Relaxed point defects in SmYGe2 (Cmcm)

Each is one defect in a periodic cell, named by the atoms that it adds and removes. Nearby atoms may have rearranged, and its site needn't be the most stable one. Unless it was free, the lattice is the bulk crystal's, which may come from another functional.

One Sm vacancy (Ge24Sm11Y12, net moment 1.5 μB), relaxed in r2SCAN:
47
Lattice="6.561 6.5733 -6.5337 6.561 -6.5733 -6.5337 13.1219 0 -26.1347" pbc="T T T"
Ge 24.012 -1.346 -36.27
Sm 21.85 -0.615 -34.297
Y 21.867 2.967 -34.296
Ge 19.683 -1.396 -32.327
Y 19.683 3.736 -31.035
Ge 19.683 -1.396 -29.743
Ge 17.521 -5.253 -29.085
Ge 19.683 1.427 -29.084
Sm 17.516 -0.615 -27.773
Y 17.499 2.967 -27.774
Ge 15.284 1.32 -26.452
Ge 15.354 -1.346 -25.8
Sm 15.294 -5.944 -24.501
Sm 17.543 0.644 -24.501
Y 15.297 3.598 -24.501
Ge 15.354 -1.346 -23.202
Ge 15.284 1.32 -22.551
Sm 13.122 -0.563 -21.365
Y 15.306 -3.606 -21.24
Y 13.122 2.938 -21.236
Ge 13.122 -5.186 -19.947
Ge 10.922 1.355 -19.947
Ge 15.322 1.355 -19.947
Ge 10.941 -1.351 -19.279
Ge 15.302 -1.351 -19.279
Ge 13.122 5.199 -19.277
Y 13.122 -2.925 -17.968
Sm 13.122 0.613 -17.968
Y 10.944 3.632 -17.968
Ge 10.941 -1.351 -16.657
Ge 10.922 1.355 -15.988
Y 10.938 -3.606 -14.695
Sm 8.728 -0.615 -14.706
Sm 10.955 5.958 -14.696
Sm 13.122 -0.563 -14.571
Ge 10.96 1.32 -13.384
Ge 10.89 -1.346 -12.733
Y 8.739 -2.941 -11.434
Sm 8.701 0.644 -11.434
Ge 6.561 -1.375 -10.125
Ge 8.741 5.223 -10.123
Ge 6.561 1.387 -9.455
Y 6.561 -3.635 -8.166
Ge 6.561 1.427 -6.852
Y 4.386 -2.975 -4.9
Sm 4.389 0.629 -4.9
Ge 2.2 1.355 -2.921

One Y vacancy (Ge24Sm12Y11, net moment 1 μB), relaxed in r2SCAN:
47
Lattice="6.561 6.5733 -6.5337 6.561 -6.5733 -6.5337 13.1219 0 -26.1347" pbc="T T T"
Ge 24.09 -1.387 -36.3
Sm 21.872 -0.634 -34.305
Y 21.881 2.941 -34.339
Ge 19.683 -1.353 -32.353
Ge 19.683 -1.353 -29.717
Ge 17.497 -5.217 -29.084
Ge 19.683 1.33 -29.007
Sm 17.494 -0.634 -27.765
Y 17.485 2.941 -27.731
Ge 15.308 1.357 -26.452
Ge 15.275 -1.387 -25.77
Sm 15.248 -5.862 -24.501
Sm 13.122 0.498 -24.501
Sm 17.492 0.625 -24.501
Y 15.292 3.642 -24.501
Ge 15.275 -1.387 -23.233
Ge 15.308 1.357 -22.55
Y 13.122 2.933 -21.263
Y 15.32 -3.632 -21.197
Sm 13.122 -0.632 -21.221
Ge 13.122 -5.204 -19.925
Ge 10.924 1.37 -19.93
Ge 15.32 1.37 -19.93
Ge 10.92 -1.341 -19.258
Ge 15.323 -1.341 -19.258
Ge 13.122 5.197 -19.277
Y 13.122 -2.926 -17.968
Sm 13.122 0.644 -17.968
Y 10.97 3.643 -17.968
Ge 10.92 -1.341 -16.678
Ge 10.924 1.37 -16.006
Y 10.924 -3.632 -14.738
Sm 8.75 -0.634 -14.698
Sm 13.122 -0.632 -14.714
Sm 10.933 5.94 -14.704
Ge 10.936 1.357 -13.385
Ge 10.969 -1.387 -12.702
Y 8.713 -2.931 -11.434
Sm 8.752 0.625 -11.434
Ge 6.561 -1.376 -10.125
Ge 8.762 5.232 -10.144
Ge 6.561 1.369 -9.477
Y 6.561 -3.64 -8.138
Ge 6.561 1.33 -6.928
Y 4.391 -2.931 -4.9
Sm 4.435 0.711 -4.9
Ge 2.198 1.37 -2.938

One Ge vacancy (Ge23Sm12Y12, net moment 0.9 μB), relaxed in r2SCAN:
47
Lattice="6.561 6.5733 -6.5337 6.561 -6.5733 -6.5337 13.1219 0 -26.1347" pbc="T T T"
Ge 24.051 -1.352 -36.249
Sm 21.845 -0.617 -34.315
Y 21.857 2.952 -34.292
Sm 21.824 0.626 -31.043
Y 19.683 3.649 -31.047
Ge 19.683 -1.383 -29.777
Ge 17.486 -5.223 -29.063
Ge 19.683 1.36 -29.064
Sm 17.525 -0.64 -27.765
Y 17.487 2.93 -27.768
Ge 15.299 1.369 -26.466
Ge 15.309 -1.35 -25.807
Sm 13.122 0.628 -24.502
Sm 17.487 0.641 -24.503
Y 15.268 3.614 -24.457
Ge 15.315 -1.352 -23.182
Ge 15.319 1.35 -22.529
Y 15.318 -3.644 -21.234
Sm 13.122 -0.639 -21.214
Y 13.122 2.93 -21.214
Ge 13.122 -5.195 -19.92
Ge 10.92 1.361 -19.924
Ge 15.324 1.361 -19.924
Ge 10.874 -1.366 -19.267
Ge 15.37 -1.366 -19.267
Ge 13.122 5.216 -19.233
Y 13.122 -2.919 -17.99
Sm 13.122 0.629 -17.975
Y 10.915 3.629 -17.972
Ge 10.917 -1.367 -16.666
Ge 10.912 1.348 -16.039
Y 10.948 -3.621 -14.691
Sm 8.719 -0.64 -14.698
Sm 13.122 -0.642 -14.72
Sm 10.96 5.956 -14.714
Ge 10.945 1.369 -13.399
Ge 10.935 -1.35 -12.74
Y 8.768 -2.944 -11.439
Sm 8.757 0.641 -11.436
Ge 6.561 -1.401 -10.126
Ge 8.766 5.206 -10.132
Ge 6.561 1.413 -9.494
Y 6.561 -3.721 -8.253
Ge 6.561 1.344 -6.899
Y 4.415 -2.96 -4.856
Sm 4.42 0.626 -4.908
Ge 2.21 1.348 -2.972
